Relaxed surfaces of RuO3 (P6322)

Miller indices refer to the conventional cell with roughly a = 4.8 Å, c = 4.4 Å. A slab's termination, or an adsorbate's site, needn't be the most stable one. Unless it was free, the lattice is the bulk crystal's, which may come from another functional.

A (10-12) slab with CO added as an adsorbate (1 C, 61 O and 20 Ru atoms), relaxed in r2SCAN with the first 42 atoms held:
82
Lattice="-9.4414 0 0 -4.7207 -9.2571 0 0 0 23.4294" pbc="T T F"
O -6.474 -0.186 5.363
O -1.754 -0.186 5.363
O -7.86 -2.553 5.626
O -3.139 -2.553 5.626
O -12.159 -7.067 5.651
O -7.438 -7.067 5.651
Ru -7.339 -1.17 6.422
Ru -2.618 -1.17 6.422
O -10.101 -3.821 6.562
O -5.38 -3.821 6.562
O -8.699 -0.269 7.084
O -3.978 -0.269 7.084
Ru -11.892 -6.392 7.157
Ru -7.172 -6.392 7.157
O -7.862 -4.785 7.181
O -3.141 -4.785 7.181
O -10.236 -6.126 7.663
O -5.515 -6.126 7.663
O -6.324 -1.441 7.814
O -1.603 -1.441 7.814
Ru -9.538 -4.144 8.139
Ru -4.818 -4.144 8.139
O -8.735 -2.507 8.441
O -4.014 -2.507 8.441
O -12.627 -7.26 8.509
O -7.906 -7.26 8.509
Ru -9.496 -0.827 8.949
Ru -4.775 -0.827 8.949
O -10.365 -8.481 9.207
O -5.644 -8.481 9.207
O -11.048 -3.803 9.155
O -6.328 -3.803 9.155
O -8.673 -4.87 9.635
O -3.952 -4.87 9.635
O -7.974 -0.292 9.781
O -3.253 -0.292 9.781
Ru -11.85 -7.914 10.228
Ru -7.129 -7.914 10.228
O -11.172 -6.205 10.465
O -6.451 -6.205 10.465
O -5.531 -1.576 10.465
O -0.81 -1.576 10.465
Ru -2.423 -4.484 10.71
Ru -7.125 -4.527 10.787
O -8.67 -7.467 11.213
O -3.981 -7.528 11.162
O -3.25 -2.838 11.174
O -7.977 -2.891 11.252
O -10.359 -3.923 11.727
O -5.64 -3.872 11.727
O -11.084 -8.595 11.793
O -6.39 -8.583 11.787
Ru -9.518 -2.313 12
Ru -4.773 -2.28 12.024
O -3.165 -5.076 12.444
O -4.114 -0.571 12.499
O -7.718 -5.341 12.553
O -8.911 -0.61 12.608
Ru -9.553 -8.145 12.663
Ru -4.812 -8.131 12.669
O -5.333 -6.199 12.777
O -1.665 -1.729 13.097
O -10.346 -6.374 13.216
O -6.362 -1.658 13.192
O -12.679 -7.632 13.696
Ru -11.972 -6.019 13.803
Ru -6.758 -6.271 13.878
O -8.704 -2.91 13.885
O -4.014 -2.832 13.909
O -8.298 -7.464 14.081
O -5.829 -7.879 14.285
Ru -7.418 -1.924 14.549
Ru -2.538 -2.115 14.556
O -10.039 -8.59 14.656
C -9.105 -7.897 15.214
O -6.639 -5.262 15.173
O -8.047 -0.547 15.273
O -12.204 -5.481 15.369
O -11.057 -3.266 15.364
O -2.85 -0.761 15.497
O -6.565 -2.779 15.715
O -8.86 -7.563 16.323

A (10-12) slab with CO added as an adsorbate (1 C, 61 O and 20 Ru atoms), relaxed in r2SCAN with the first 42 atoms held:
82
Lattice="-9.4414 0 0 -4.7207 -9.2571 0 0 0 23.4294" pbc="T T F"
O -6.474 -0.186 5.363
O -1.754 -0.186 5.363
O -7.86 -2.553 5.626
O -3.139 -2.553 5.626
O -12.159 -7.067 5.651
O -7.438 -7.067 5.651
Ru -7.339 -1.17 6.422
Ru -2.618 -1.17 6.422
O -10.101 -3.821 6.562
O -5.38 -3.821 6.562
O -8.699 -0.269 7.084
O -3.978 -0.269 7.084
Ru -11.892 -6.392 7.157
Ru -7.172 -6.392 7.157
O -7.862 -4.785 7.181
O -3.141 -4.785 7.181
O -10.236 -6.126 7.663
O -5.515 -6.126 7.663
O -6.324 -1.441 7.814
O -1.603 -1.441 7.814
Ru -9.538 -4.144 8.139
Ru -4.818 -4.144 8.139
O -8.735 -2.507 8.441
O -4.014 -2.507 8.441
O -12.627 -7.26 8.509
O -7.906 -7.26 8.509
Ru -9.496 -0.827 8.949
Ru -4.775 -0.827 8.949
O -10.365 -8.481 9.207
O -5.644 -8.481 9.207
O -11.048 -3.803 9.155
O -6.328 -3.803 9.155
O -8.673 -4.87 9.635
O -3.952 -4.87 9.635
O -7.974 -0.292 9.781
O -3.253 -0.292 9.781
Ru -11.85 -7.914 10.228
Ru -7.129 -7.914 10.228
O -11.172 -6.205 10.465
O -6.451 -6.205 10.465
O -5.531 -1.576 10.465
O -0.81 -1.576 10.465
Ru -7.134 -4.495 10.724
Ru -2.407 -4.528 10.774
O -8.71 -7.54 11.148
O -3.986 -7.41 11.219
O -7.983 -2.859 11.178
O -3.257 -2.879 11.23
O -10.368 -3.897 11.718
O -5.625 -3.928 11.719
O -11.108 -8.578 11.773
O -6.323 -8.529 11.807
Ru -9.516 -2.303 12.02
Ru -4.799 -2.31 11.993
O -3.015 -5.33 12.513
O -7.827 -5.14 12.485
O -8.811 -0.567 12.511
O -4.209 -0.618 12.612
Ru -4.739 -8.157 12.674
Ru -9.542 -8.123 12.68
O -10.06 -6.19 12.792
O -6.37 -1.776 13.136
O -1.655 -1.655 13.166
O -7.894 -7.682 13.579
O -5.592 -6.523 13.617
Ru -11.544 -6.321 13.821
O -8.798 -2.862 13.835
O -12.897 -7.557 13.933
Ru -7.274 -6.041 13.92
O -3.979 -2.947 13.856
O -10.49 -7.901 14.293
Ru -7.188 -2.533 14.491
Ru -2.704 -1.954 14.529
O -6.388 -4.052 14.648
O -5.293 -9.112 15.175
O -11.526 -5.353 15.166
O -3.358 -0.601 15.284
O -7.877 -5.811 15.474
O -1.835 -2.83 15.673
O -7.264 -1.535 15.84
C -4.709 -8.618 16.061
O -4.157 -8.135 16.949

A (10-12) slab with O added as an adsorbate (61 O and 20 Ru atoms), relaxed in r2SCAN with the first 42 atoms held:
81
Lattice="-9.4414 0 0 -4.7207 -9.2571 0 0 0 23.4294" pbc="T T F"
O -6.474 -0.186 5.363
O -1.754 -0.186 5.363
O -7.86 -2.553 5.626
O -3.139 -2.553 5.626
O -12.159 -7.067 5.651
O -7.438 -7.067 5.651
Ru -7.339 -1.17 6.422
Ru -2.618 -1.17 6.422
O -10.101 -3.821 6.562
O -5.38 -3.821 6.562
O -8.699 -0.269 7.084
O -3.978 -0.269 7.084
Ru -11.892 -6.392 7.157
Ru -7.172 -6.392 7.157
O -7.862 -4.785 7.181
O -3.141 -4.785 7.181
O -10.236 -6.126 7.663
O -5.515 -6.126 7.663
O -6.324 -1.441 7.814
O -1.603 -1.441 7.814
Ru -9.538 -4.144 8.139
Ru -4.818 -4.144 8.139
O -8.735 -2.507 8.441
O -4.014 -2.507 8.441
O -12.627 -7.26 8.509
O -7.906 -7.26 8.509
Ru -9.496 -0.827 8.949
Ru -4.775 -0.827 8.949
O -10.365 -8.481 9.207
O -5.644 -8.481 9.207
O -11.048 -3.803 9.155
O -6.328 -3.803 9.155
O -8.673 -4.87 9.635
O -3.952 -4.87 9.635
O -7.974 -0.292 9.781
O -3.253 -0.292 9.781
Ru -11.85 -7.914 10.228
Ru -7.129 -7.914 10.228
O -11.172 -6.205 10.465
O -6.451 -6.205 10.465
O -5.531 -1.576 10.465
O -0.81 -1.576 10.465
Ru -7.13 -4.475 10.719
Ru -2.403 -4.505 10.693
O -3.234 -2.856 11.129
O -8.043 -2.902 11.216
O -8.659 -7.533 11.297
O -3.949 -7.52 11.301
O -10.351 -3.983 11.689
O -5.637 -3.898 11.729
O -11.044 -8.604 11.775
O -6.322 -8.623 11.769
Ru -9.622 -2.297 12.034
Ru -4.729 -2.302 11.981
O -7.886 -5.173 12.429
O -3.189 -5.15 12.407
O -8.668 -0.632 12.456
O -4.018 -0.635 12.475
Ru -9.536 -8.262 12.791
Ru -4.803 -8.29 12.774
O -1.449 -1.824 13.081
O -10.239 -6.292 13.231
O -6.28 -1.704 13.167
O -5.498 -6.287 13.289
O -12.605 -7.594 13.779
O -7.85 -7.631 13.768
Ru -11.885 -6.002 13.758
Ru -7.154 -6.029 13.782
O -8.658 -2.938 13.85
O -3.917 -2.937 13.887
O -5.402 -8.643 14.325
O -10.092 -8.58 14.374
Ru -7.365 -1.966 14.498
O -2.672 -5.237 15.238
O -7.415 -5.329 15.278
Ru -3.146 -2.36 15.346
O -7.924 -0.586 15.266
O -3.243 -0.687 15.377
O -1.542 -2.825 15.525
O -6.537 -2.908 15.625
O -4.01 -2.936 16.663

A (10-12) slab (60 O and 20 Ru atoms), relaxed in r2SCAN with the first 42 atoms held:
80
Lattice="-9.4414 0 0 -4.7207 -9.2571 0 0 0 23.4294" pbc="T T F"
O -6.474 -0.186 5.363
O -1.754 -0.186 5.363
O -7.86 -2.553 5.626
O -3.139 -2.553 5.626
O -12.159 -7.067 5.651
O -7.438 -7.067 5.651
Ru -7.339 -1.17 6.422
Ru -2.618 -1.17 6.422
O -10.101 -3.821 6.562
O -5.38 -3.821 6.562
O -8.699 -0.269 7.084
O -3.978 -0.269 7.084
Ru -11.892 -6.392 7.157
Ru -7.172 -6.392 7.157
O -7.862 -4.785 7.181
O -3.141 -4.785 7.181
O -10.236 -6.126 7.663
O -5.515 -6.126 7.663
O -6.324 -1.441 7.814
O -1.603 -1.441 7.814
Ru -9.538 -4.144 8.139
Ru -4.818 -4.144 8.139
O -8.735 -2.507 8.441
O -4.014 -2.507 8.441
O -12.627 -7.26 8.509
O -7.906 -7.26 8.509
Ru -9.496 -0.827 8.949
Ru -4.775 -0.827 8.949
O -10.365 -8.481 9.207
O -5.644 -8.481 9.207
O -11.048 -3.803 9.155
O -6.328 -3.803 9.155
O -8.673 -4.87 9.635
O -3.952 -4.87 9.635
O -7.974 -0.292 9.781
O -3.253 -0.292 9.781
Ru -11.85 -7.914 10.228
Ru -7.129 -7.914 10.228
O -11.172 -6.205 10.465
O -6.451 -6.205 10.465
O -5.531 -1.576 10.465
O -0.81 -1.576 10.465
Ru -7.138 -4.469 10.713
Ru -2.412 -4.503 10.715
O -3.248 -2.825 11.107
O -8.048 -2.896 11.224
O -8.648 -7.55 11.292
O -3.934 -7.528 11.33
O -10.345 -3.991 11.661
O -5.651 -3.9 11.702
O -11.047 -8.624 11.776
O -6.324 -8.626 11.769
Ru -9.623 -2.283 12.039
Ru -4.728 -2.319 12.014
O -7.903 -5.16 12.421
O -3.201 -5.131 12.361
O -8.704 -0.625 12.517
O -4.05 -0.63 12.482
Ru -4.827 -8.25 12.796
Ru -9.549 -8.248 12.789
O -1.516 -1.91 13.032
O -10.188 -6.317 13.07
O -6.326 -1.72 13.184
O -5.514 -6.259 13.256
Ru -11.797 -5.984 13.695
O -4.064 -3.051 13.714
O -7.856 -7.61 13.784
Ru -7.161 -6.008 13.775
O -12.657 -7.476 13.9
O -8.725 -2.905 13.884
O -5.438 -8.594 14.341
O -10.092 -8.574 14.38
Ru -7.433 -1.905 14.506
O -11.805 -4.741 15.077
O -7.97 -0.5 15.243
O -7.401 -5.278 15.263
Ru -3.198 -3.071 15.296
O -2.08 -1.86 15.581
O -6.683 -2.823 15.702
O -4.361 -3.301 16.484

A (10-12) slab with N added as an adsorbate (1 N, 60 O and 20 Ru atoms), relaxed in r2SCAN with the first 42 atoms held:
81
Lattice="-9.4414 0 0 -4.7207 -9.2571 0 0 0 23.4294" pbc="T T F"
O -6.474 -0.186 5.363
O -1.754 -0.186 5.363
O -7.86 -2.553 5.626
O -3.139 -2.553 5.626
O -12.159 -7.067 5.651
O -7.438 -7.067 5.651
Ru -7.339 -1.17 6.422
Ru -2.618 -1.17 6.422
O -10.101 -3.821 6.562
O -5.38 -3.821 6.562
O -8.699 -0.269 7.084
O -3.978 -0.269 7.084
Ru -11.892 -6.392 7.157
Ru -7.172 -6.392 7.157
O -7.862 -4.785 7.181
O -3.141 -4.785 7.181
O -10.236 -6.126 7.663
O -5.515 -6.126 7.663
O -6.324 -1.441 7.814
O -1.603 -1.441 7.814
Ru -9.538 -4.144 8.139
Ru -4.818 -4.144 8.139
O -8.735 -2.507 8.441
O -4.014 -2.507 8.441
O -12.627 -7.26 8.509
O -7.906 -7.26 8.509
Ru -9.496 -0.827 8.949
Ru -4.775 -0.827 8.949
O -10.365 -8.481 9.207
O -5.644 -8.481 9.207
O -11.048 -3.803 9.155
O -6.328 -3.803 9.155
O -8.673 -4.87 9.635
O -3.952 -4.87 9.635
O -7.974 -0.292 9.781
O -3.253 -0.292 9.781
Ru -11.85 -7.914 10.228
Ru -7.129 -7.914 10.228
O -11.172 -6.205 10.465
O -6.451 -6.205 10.465
O -5.531 -1.576 10.465
O -0.81 -1.576 10.465
Ru -7.131 -4.472 10.714
Ru -2.399 -4.502 10.693
O -3.237 -2.864 11.129
O -8.04 -2.901 11.213
O -8.669 -7.509 11.298
O -3.951 -7.51 11.301
O -10.348 -3.986 11.693
O -5.64 -3.906 11.706
O -11.047 -8.601 11.773
O -6.327 -8.618 11.771
Ru -9.624 -2.298 12.039
Ru -4.725 -2.334 12.016
O -7.892 -5.169 12.433
O -3.189 -5.155 12.409
O -8.675 -0.627 12.446
O -4.005 -0.624 12.415
Ru -9.525 -8.288 12.772
Ru -4.803 -8.29 12.77
O -1.468 -1.817 13.055
O -6.305 -1.692 13.148
O -10.235 -6.268 13.289
O -5.504 -6.273 13.289
O -12.585 -7.599 13.767
O -7.85 -7.631 13.758
Ru -11.89 -5.997 13.765
Ru -7.16 -6.03 13.781
O -8.657 -2.929 13.846
O -4.021 -2.926 13.775
O -10.101 -8.571 14.347
O -5.381 -8.613 14.329
Ru -7.356 -1.977 14.503
O -2.74 -5.274 15.244
O -7.425 -5.332 15.275
Ru -3.108 -2.302 15.255
O -7.914 -0.594 15.263
O -3.153 -0.603 15.32
O -1.514 -2.89 15.462
O -6.524 -2.917 15.617
N -3.978 -2.856 16.529

A (10-12) slab with N added as an adsorbate (1 N, 60 O and 20 Ru atoms), relaxed in r2SCAN with the first 42 atoms held:
81
Lattice="-9.4414 0 0 -4.7207 -9.2571 0 0 0 23.4294" pbc="T T F"
O -6.474 -0.186 5.363
O -1.754 -0.186 5.363
O -7.86 -2.553 5.626
O -3.139 -2.553 5.626
O -12.159 -7.067 5.651
O -7.438 -7.067 5.651
Ru -7.339 -1.17 6.422
Ru -2.618 -1.17 6.422
O -10.101 -3.821 6.562
O -5.38 -3.821 6.562
O -8.699 -0.269 7.084
O -3.978 -0.269 7.084
Ru -11.892 -6.392 7.157
Ru -7.172 -6.392 7.157
O -7.862 -4.785 7.181
O -3.141 -4.785 7.181
O -10.236 -6.126 7.663
O -5.515 -6.126 7.663
O -6.324 -1.441 7.814
O -1.603 -1.441 7.814
Ru -9.538 -4.144 8.139
Ru -4.818 -4.144 8.139
O -8.735 -2.507 8.441
O -4.014 -2.507 8.441
O -12.627 -7.26 8.509
O -7.906 -7.26 8.509
Ru -9.496 -0.827 8.949
Ru -4.775 -0.827 8.949
O -10.365 -8.481 9.207
O -5.644 -8.481 9.207
O -11.048 -3.803 9.155
O -6.328 -3.803 9.155
O -8.673 -4.87 9.635
O -3.952 -4.87 9.635
O -7.974 -0.292 9.781
O -3.253 -0.292 9.781
Ru -11.85 -7.914 10.228
Ru -7.129 -7.914 10.228
O -11.172 -6.205 10.465
O -6.451 -6.205 10.465
O -5.531 -1.576 10.465
O -0.81 -1.576 10.465
Ru -7.113 -4.491 10.705
Ru -2.422 -4.495 10.708
O -3.275 -2.843 11.117
O -7.946 -2.912 11.204
O -3.917 -7.576 11.337
O -8.62 -7.447 11.295
O -6.34 -8.645 11.714
O -10.331 -3.984 11.662
O -11.011 -8.59 11.782
O -5.594 -3.957 11.761
Ru -9.518 -2.348 11.975
Ru -4.775 -2.349 12.022
O -3.249 -5.153 12.384
O -7.9 -5.142 12.426
O -8.779 -0.689 12.511
O -1.684 -1.826 12.731
O -3.969 -0.532 12.695
Ru -4.881 -8.32 12.793
Ru -9.532 -8.04 12.769
O -6.389 -1.805 13.22
O -5.608 -6.472 13.289
O -10.409 -6.38 13.294
O -3.917 -2.645 13.728
Ru -12.062 -5.989 13.822
Ru -7.179 -5.901 13.845
O -12.869 -7.577 13.921
O -8.128 -7.39 14.012
O -9.108 -3.044 13.979
Ru -2.683 -1.238 14.08
O -5.91 -9.005 14.156
O -10.398 -8.75 14.509
Ru -6.463 -1.039 14.794
N -9.708 -3.016 15.08
O -2.7 -5.102 15.234
O -7.14 -4.93 15.207
O -1.331 -2.406 15.272
O -8.049 -0.762 15.276
O -3.229 -0.626 15.544
O -5.614 -1.903 15.956

A (10-12) slab with H2O added as an adsorbate (2 H, 61 O and 20 Ru atoms), relaxed in r2SCAN with the first 42 atoms held:
83
Lattice="-9.4414 0 0 -4.7207 -9.2571 0 0 0 23.4294" pbc="T T F"
O -6.474 -0.186 5.363
O -1.754 -0.186 5.363
O -7.86 -2.553 5.626
O -3.139 -2.553 5.626
O -12.159 -7.067 5.651
O -7.438 -7.067 5.651
Ru -7.339 -1.17 6.422
Ru -2.618 -1.17 6.422
O -10.101 -3.821 6.562
O -5.38 -3.821 6.562
O -8.699 -0.269 7.084
O -3.978 -0.269 7.084
Ru -11.892 -6.392 7.157
Ru -7.172 -6.392 7.157
O -7.862 -4.785 7.181
O -3.141 -4.785 7.181
O -10.236 -6.126 7.663
O -5.515 -6.126 7.663
O -6.324 -1.441 7.814
O -1.603 -1.441 7.814
Ru -9.538 -4.144 8.139
Ru -4.818 -4.144 8.139
O -8.735 -2.507 8.441
O -4.014 -2.507 8.441
O -12.627 -7.26 8.509
O -7.906 -7.26 8.509
Ru -9.496 -0.827 8.949
Ru -4.775 -0.827 8.949
O -10.365 -8.481 9.207
O -5.644 -8.481 9.207
O -11.048 -3.803 9.155
O -6.328 -3.803 9.155
O -8.673 -4.87 9.635
O -3.952 -4.87 9.635
O -7.974 -0.292 9.781
O -3.253 -0.292 9.781
Ru -11.85 -7.914 10.228
Ru -7.129 -7.914 10.228
O -11.172 -6.205 10.465
O -6.451 -6.205 10.465
O -5.531 -1.576 10.465
O -0.81 -1.576 10.465
Ru -7.127 -4.496 10.717
Ru -2.41 -4.518 10.781
O -8.715 -7.538 11.129
O -7.966 -2.858 11.147
O -3.931 -7.527 11.329
O -3.268 -2.873 11.25
O -5.611 -3.956 11.683
O -10.357 -3.885 11.701
O -11.067 -8.605 11.758
O -6.343 -8.562 11.785
Ru -9.476 -2.299 12
Ru -4.831 -2.316 12.003
O -8.755 -0.603 12.397
O -3.015 -5.293 12.519
O -7.874 -5.08 12.48
O -4.189 -0.621 12.625
Ru -9.526 -8.136 12.671
O -10.08 -6.201 12.74
Ru -4.834 -8.246 12.813
O -6.364 -1.883 13.112
O -1.653 -1.682 13.091
O -5.567 -6.34 13.405
O -7.875 -7.598 13.54
Ru -11.545 -6.3 13.789
O -8.815 -2.742 13.847
O -12.818 -7.534 13.948
Ru -7.222 -5.981 13.874
O -3.953 -2.915 13.888
O -5.446 -8.772 14.323
O -10.429 -7.888 14.279
Ru -2.657 -1.911 14.493
O -6.334 -4.013 14.622
Ru -7.193 -2.498 14.578
O -11.448 -5.313 15.126
O -3.265 -0.53 15.228
O -7.77 -5.839 15.479
O -1.756 -2.767 15.643
O -6.965 -1.219 15.631
H -9.231 -3.172 16.201
H -8.179 -4.313 16.258
O -8.286 -3.343 16.341

A (10-12) slab (60 O and 20 Ru atoms), relaxed in r2SCAN with the first 42 atoms held:
80
Lattice="-9.4414 0 0 -4.7207 -9.2571 0 0 0 23.4294" pbc="T T F"
O -6.474 -0.186 5.363
O -1.754 -0.186 5.363
O -7.86 -2.553 5.626
O -3.139 -2.553 5.626
O -12.159 -7.067 5.651
O -7.438 -7.067 5.651
Ru -7.339 -1.17 6.422
Ru -2.618 -1.17 6.422
O -10.101 -3.821 6.562
O -5.38 -3.821 6.562
O -8.699 -0.269 7.084
O -3.978 -0.269 7.084
Ru -11.892 -6.392 7.157
Ru -7.172 -6.392 7.157
O -7.862 -4.785 7.181
O -3.141 -4.785 7.181
O -10.236 -6.126 7.663
O -5.515 -6.126 7.663
O -6.324 -1.441 7.814
O -1.603 -1.441 7.814
Ru -9.538 -4.144 8.139
Ru -4.818 -4.144 8.139
O -8.735 -2.507 8.441
O -4.014 -2.507 8.441
O -12.627 -7.26 8.509
O -7.906 -7.26 8.509
Ru -9.496 -0.827 8.949
Ru -4.775 -0.827 8.949
O -10.365 -8.481 9.207
O -5.644 -8.481 9.207
O -11.048 -3.803 9.155
O -6.328 -3.803 9.155
O -8.673 -4.87 9.635
O -3.952 -4.87 9.635
O -7.974 -0.292 9.781
O -3.253 -0.292 9.781
Ru -11.85 -7.914 10.228
Ru -7.129 -7.914 10.228
O -11.172 -6.205 10.465
O -6.451 -6.205 10.465
O -5.531 -1.576 10.465
O -0.81 -1.576 10.465
Ru -7.129 -4.493 10.717
Ru -2.411 -4.523 10.771
O -8.71 -7.538 11.138
O -7.971 -2.85 11.147
O -3.251 -2.867 11.232
O -3.933 -7.538 11.338
O -11.065 -8.612 11.75
O -10.362 -3.894 11.695
O -5.627 -3.916 11.713
O -6.342 -8.568 11.783
Ru -9.486 -2.308 12.003
Ru -4.793 -2.3 11.992
O -8.765 -0.619 12.437
O -3.022 -5.296 12.515
O -7.886 -5.088 12.457
O -4.176 -0.612 12.609
Ru -9.538 -8.128 12.674
O -10.089 -6.203 12.743
Ru -4.842 -8.25 12.822
O -6.359 -1.753 13.125
O -1.643 -1.714 13.129
O -5.587 -6.339 13.443
O -7.884 -7.615 13.563
Ru -11.557 -6.298 13.792
O -8.781 -2.841 13.849
Ru -7.255 -5.985 13.87
O -3.975 -2.913 13.884
O -12.825 -7.538 13.951
O -5.463 -8.763 14.331
O -10.435 -7.89 14.284
Ru -7.172 -2.488 14.495
Ru -2.668 -1.937 14.521
O -6.36 -3.995 14.663
O -11.477 -5.311 15.125
O -3.265 -0.541 15.236
O -7.875 -5.731 15.412
O -1.819 -2.804 15.681
O -7.227 -1.472 15.823

A (10-12) slab with NH3 added as an adsorbate (3 H, 1 N, 60 O and 20 Ru atoms), relaxed in r2SCAN with the first 42 atoms held:
84
Lattice="-9.4414 0 0 -4.7207 -9.2571 0 0 0 23.4294" pbc="T T F"
O -6.474 -0.186 5.363
O -1.754 -0.186 5.363
O -7.86 -2.553 5.626
O -3.139 -2.553 5.626
O -12.159 -7.067 5.651
O -7.438 -7.067 5.651
Ru -7.339 -1.17 6.422
Ru -2.618 -1.17 6.422
O -10.101 -3.821 6.562
O -5.38 -3.821 6.562
O -8.699 -0.269 7.084
O -3.978 -0.269 7.084
Ru -11.892 -6.392 7.157
Ru -7.172 -6.392 7.157
O -7.862 -4.785 7.181
O -3.141 -4.785 7.181
O -10.236 -6.126 7.663
O -5.515 -6.126 7.663
O -6.324 -1.441 7.814
O -1.603 -1.441 7.814
Ru -9.538 -4.144 8.139
Ru -4.818 -4.144 8.139
O -8.735 -2.507 8.441
O -4.014 -2.507 8.441
O -12.627 -7.26 8.509
O -7.906 -7.26 8.509
Ru -9.496 -0.827 8.949
Ru -4.775 -0.827 8.949
O -10.365 -8.481 9.207
O -5.644 -8.481 9.207
O -11.048 -3.803 9.155
O -6.328 -3.803 9.155
O -8.673 -4.87 9.635
O -3.952 -4.87 9.635
O -7.974 -0.292 9.781
O -3.253 -0.292 9.781
Ru -11.85 -7.914 10.228
Ru -7.129 -7.914 10.228
O -11.172 -6.205 10.465
O -6.451 -6.205 10.465
O -5.531 -1.576 10.465
O -0.81 -1.576 10.465
Ru -2.421 -4.477 10.704
Ru -7.129 -4.526 10.764
O -8.657 -7.469 11.243
O -3.956 -7.524 11.193
O -7.989 -2.871 11.188
O -3.251 -2.838 11.163
O -5.636 -3.901 11.703
O -11.062 -8.576 11.809
O -6.373 -8.63 11.756
O -10.364 -3.912 11.777
Ru -9.482 -2.304 12.029
Ru -4.795 -2.31 11.998
O -3.191 -5.09 12.405
O -7.764 -5.316 12.497
O -4.095 -0.602 12.544
O -8.92 -0.608 12.593
Ru -9.513 -8.167 12.727
Ru -4.837 -8.14 12.678
O -5.386 -6.223 12.756
O -10.388 -6.397 13.239
O -6.41 -1.779 13.185
O -1.632 -1.723 13.182
H -9.491 -4.794 13.741
O -12.756 -7.617 13.793
Ru -6.848 -6.313 13.809
Ru -12.028 -6.003 13.786
O -8.661 -2.979 13.779
O -4.013 -2.851 13.87
O -8.293 -7.424 13.968
O -5.875 -7.911 14.267
N -9.253 -4.056 14.426
O -10.426 -8.786 14.52
Ru -2.7 -1.89 14.544
Ru -6.555 -1.04 14.767
H -10.08 -3.748 14.977
O -6.775 -5.271 15.125
H -8.541 -4.441 15.059
O -12.095 -5.285 15.302
O -8.119 -0.691 15.275
O -3.166 -0.451 15.269
O -1.874 -2.821 15.716
O -5.735 -1.956 15.922

A (10-12) slab with NH3 added as an adsorbate (3 H, 1 N, 60 O and 20 Ru atoms), relaxed in r2SCAN with the first 42 atoms held:
84
Lattice="-9.4414 0 0 -4.7207 -9.2571 0 0 0 23.4294" pbc="T T F"
O -6.474 -0.186 5.363
O -1.754 -0.186 5.363
O -7.86 -2.553 5.626
O -3.139 -2.553 5.626
O -12.159 -7.067 5.651
O -7.438 -7.067 5.651
Ru -7.339 -1.17 6.422
Ru -2.618 -1.17 6.422
O -10.101 -3.821 6.562
O -5.38 -3.821 6.562
O -8.699 -0.269 7.084
O -3.978 -0.269 7.084
Ru -11.892 -6.392 7.157
Ru -7.172 -6.392 7.157
O -7.862 -4.785 7.181
O -3.141 -4.785 7.181
O -10.236 -6.126 7.663
O -5.515 -6.126 7.663
O -6.324 -1.441 7.814
O -1.603 -1.441 7.814
Ru -9.538 -4.144 8.139
Ru -4.818 -4.144 8.139
O -8.735 -2.507 8.441
O -4.014 -2.507 8.441
O -12.627 -7.26 8.509
O -7.906 -7.26 8.509
Ru -9.496 -0.827 8.949
Ru -4.775 -0.827 8.949
O -10.365 -8.481 9.207
O -5.644 -8.481 9.207
O -11.048 -3.803 9.155
O -6.328 -3.803 9.155
O -8.673 -4.87 9.635
O -3.952 -4.87 9.635
O -7.974 -0.292 9.781
O -3.253 -0.292 9.781
Ru -11.85 -7.914 10.228
Ru -7.129 -7.914 10.228
O -11.172 -6.205 10.465
O -6.451 -6.205 10.465
O -5.531 -1.576 10.465
O -0.81 -1.576 10.465
Ru -7.123 -4.486 10.711
Ru -2.396 -4.508 10.714
O -3.236 -2.882 11.146
O -3.978 -7.524 11.232
O -7.986 -2.865 11.169
O -8.658 -7.509 11.305
O -10.331 -3.984 11.681
O -5.637 -3.907 11.716
O -11.033 -8.592 11.767
O -6.32 -8.595 11.768
Ru -9.545 -2.339 11.982
Ru -4.74 -2.314 11.993
O -3.989 -0.619 12.347
O -7.906 -5.16 12.427
O -3.164 -5.139 12.493
O -8.727 -0.651 12.465
Ru -9.52 -8.276 12.789
Ru -4.793 -8.283 12.765
O -1.558 -1.867 13.1
O -6.313 -1.676 13.075
O -5.51 -6.263 13.252
O -10.226 -6.366 13.388
O -12.503 -7.668 13.538
O -7.843 -7.634 13.775
Ru -7.16 -6.022 13.77
O -8.647 -2.876 13.837
O -4.048 -2.726 13.828
Ru -11.901 -6.032 13.863
O -10.012 -8.739 14.357
O -5.338 -8.535 14.356
Ru -7.321 -1.921 14.472
O -11.011 -4.026 14.559
Ru -2.426 -2.506 14.582
O -7.382 -5.317 15.274
O -7.877 -0.544 15.252
O -12.402 -5.908 15.476
O -6.446 -2.868 15.578
O -2.155 -1.202 15.613
H -4.481 -3.067 16.24
N -3.492 -3.289 16.34
H -3.386 -4.302 16.377
H -3.137 -2.87 17.191
